Relaxed structures from a DFT study of N on C's site next to a vacancy of C in SiC (F-43m); 3C polytype

They can include metastable forms, forms that only their symmetry keeps from distorting, and reference structures, such as a clean host or a free molecule. Many lattices were held, and may come from another functional. Learned potentials proposed many of the starting structures, and made any amorphous part.

A supercell with the defect (106 C, 1 N and 108 Si atoms, net moment 1 μB), relaxed in HSE06:
215
Lattice="0 13.0701 0 -13.0701 0 0 0 0 13.0701" pbc="T T T"
Si -4.36 0 0.003
Si -10.898 2.17 0.007
Si -6.541 2.169 0.009
Si -2.185 2.18 0.007
Si -8.726 4.346 0.015
Si -0.006 4.354 0.011
Si -10.897 6.529 0.005
Si -2.178 6.535 0
Si -0.002 13.067 0.002
C -11.988 1.087 1.096
C -7.631 1.081 1.092
C -3.275 1.096 1.097
C -9.814 3.26 1.1
C -5.452 3.268 1.091
C -1.101 3.27 1.101
C -11.989 5.443 1.098
C -7.628 5.442 1.09
C -3.277 5.446 1.084
C -9.799 7.62 1.08
C -5.448 7.621 1.083
C -1.086 7.625 1.086
C -11.977 9.801 1.086
C -7.624 9.79 1.072
C -3.268 9.806 1.083
C -9.804 11.974 1.087
C -5.45 11.98 1.077
C -1.092 11.984 1.091
Si -6.538 0.001 2.179
Si -2.181 0.009 2.182
Si -8.718 2.171 2.182
Si -4.364 2.19 2.191
Si -0.009 2.181 2.187
Si -10.903 4.354 2.184
Si -6.538 4.358 2.181
Si -2.194 4.363 2.191
Si -8.716 6.535 2.176
Si -4.358 6.539 2.176
Si -0.008 6.537 2.185
Si -10.887 8.711 2.172
Si -6.534 8.717 2.17
Si -2.172 8.719 2.17
Si -13.067 10.894 2.176
Si -8.711 10.885 2.17
Si -4.356 10.906 2.165
Si -10.893 13.067 2.18
C -5.445 9.829 3.24
C -9.808 1.088 3.273
C -5.454 1.104 3.282
C -1.099 1.1 3.278
C -11.992 3.27 3.279
C -7.629 3.266 3.267
C -3.288 3.286 3.292
C -9.812 5.445 3.261
C -5.451 5.452 3.267
C -1.106 5.453 3.285
C -11.977 7.625 3.264
C -7.63 7.63 3.258
C -3.262 7.634 3.254
C -9.802 9.803 3.263
C -1.085 9.81 3.263
C -11.983 11.984 3.27
C -7.628 11.983 3.264
C -3.27 11.994 3.267
Si -8.726 4.353 4.343
Si -6.532 6.554 4.343
Si -4.345 8.751 4.313
Si -6.533 10.899 4.348
Si -8.716 0 4.36
Si -4.361 0.012 4.363
Si -0.003 0.008 4.36
Si -10.899 2.179 4.363
Si -6.549 2.198 4.379
Si -2.193 2.193 4.37
Si -4.38 4.388 4.39
Si -0.012 4.363 4.371
Si -10.892 6.535 4.356
Si -2.197 6.554 4.375
Si -13.062 8.719 4.35
Si -8.714 8.715 4.354
Si -10.889 10.893 4.355
Si -2.172 10.907 4.351
C -7.648 5.455 5.412
C -9.803 7.621 5.443
C -1.076 7.634 5.44
C -5.439 7.695 5.36
C -11.975 9.806 5.446
C -7.625 9.813 5.433
C -3.254 9.818 5.433
C -9.804 11.981 5.45
C -5.447 11.986 5.445
C -1.089 11.994 5.448
C -11.988 1.096 5.453
C -7.63 1.095 5.458
C -3.284 1.11 5.462
C -9.803 3.267 5.45
C -5.473 3.317 5.502
C -1.113 3.286 5.465
C -11.976 5.446 5.455
C -3.316 5.486 5.494
Si -10.895 0 6.537
Si -2.185 0.011 6.539
Si -8.731 2.171 6.548
Si -0.012 2.189 6.542
Si -10.884 4.355 6.547
Si -13.068 6.539 6.537
Si -8.702 6.532 6.526
Si -10.884 8.709 6.533
Si -6.521 8.717 6.501
Si -2.135 8.751 6.523
Si -13.057 10.906 6.534
Si -8.709 10.884 6.533
Si -4.35 10.895 6.528
Si -6.537 13.069 6.539
Si -4.38 2.202 6.558
Si -6.644 4.39 6.583
Si -2.211 4.387 6.558
Si -4.373 6.714 6.551
C -9.812 1.081 7.632
C -5.456 1.092 7.634
C -1.103 1.104 7.632
C -11.982 3.268 7.63
C -9.778 5.441 7.645
C -1.089 5.452 7.629
C -7.536 7.547 7.572
C -11.975 7.622 7.626
C -3.181 7.694 7.617
C -9.77 9.767 7.624
C -5.432 9.797 7.61
C -1.062 9.829 7.623
C -11.969 11.98 7.629
C -7.622 11.975 7.625
C -3.267 11.986 7.625
C -7.661 3.253 7.667
C -3.321 3.315 7.65
Si -6.035 6.366 8.208
Si -0.001 0.001 8.716
Si -10.902 2.169 8.72
Si -6.55 2.165 8.729
Si -2.2 2.197 8.727
Si -0.002 4.358 8.717
Si -10.887 6.526 8.713
Si -2.164 6.554 8.711
Si -8.643 8.641 8.692
Si -13.062 8.717 8.712
Si -4.324 8.717 8.7
Si -10.871 10.871 8.71
Si -6.525 10.877 8.703
Si -2.169 10.899 8.711
Si -8.715 13.059 8.716
Si -4.361 13.068 8.716
Si -8.728 4.346 8.765
Si -4.399 4.387 8.821
C -5.395 7.544 9.713
C -11.984 1.081 9.809
C -7.634 1.079 9.813
C -3.28 1.094 9.808
C -9.823 3.251 9.818
C -5.488 3.253 9.838
C -1.089 3.266 9.808
C -11.981 5.442 9.806
C -3.233 5.454 9.827
C -9.764 7.582 9.792
C -1.08 7.63 9.808
C -11.964 9.79 9.802
C -7.604 9.769 9.782
C -3.256 9.812 9.803
C -9.795 11.965 9.802
C -5.447 11.975 9.801
C -1.086 11.983 9.806
N -7.746 5.298 9.924
Si -6.514 8.64 10.821
Si -2.182 -0.001 10.894
Si -8.726 2.164 10.904
Si -4.37 2.17 10.909
Si -0.004 2.171 10.897
Si -10.907 4.346 10.904
Si -6.586 4.346 10.906
Si -2.164 4.353 10.904
Si -13.067 6.535 10.895
Si -8.707 6.476 10.885
Si -4.348 6.531 10.88
Si -10.869 8.692 10.883
Si -2.176 8.715 10.892
Si -13.063 10.885 10.89
Si -8.699 10.865 10.877
Si -4.355 10.884 10.887
Si -10.89 13.057 10.891
Si -6.537 13.06 10.893
C -7.614 7.581 11.943
C -5.446 9.766 11.948
C -9.81 1.076 11.988
C -5.453 1.081 11.99
C -1.095 1.088 11.987
C -11.992 3.26 11.992
C -7.639 3.251 12.001
C -3.272 3.267 11.982
C -9.814 5.432 11.992
C -5.466 5.441 11.957
C -1.083 5.445 11.99
C -11.972 7.619 11.977
C -3.265 7.621 11.981
C -9.792 9.788 11.971
C -1.085 9.802 11.98
C -11.979 11.974 11.982
C -7.624 11.965 11.973
C -3.272 11.981 11.982
Si -8.704 8.692 13.047
Si -6.532 10.871 13.049
Si -4.368 4.355 13.063
Si -6.535 6.526 13.066
Si -13.064 8.711 13.066
Si -4.355 8.708 13.062
Si -10.886 10.882 13.064
Si -2.177 10.893 13.068
Si -8.713 13.057 13.068
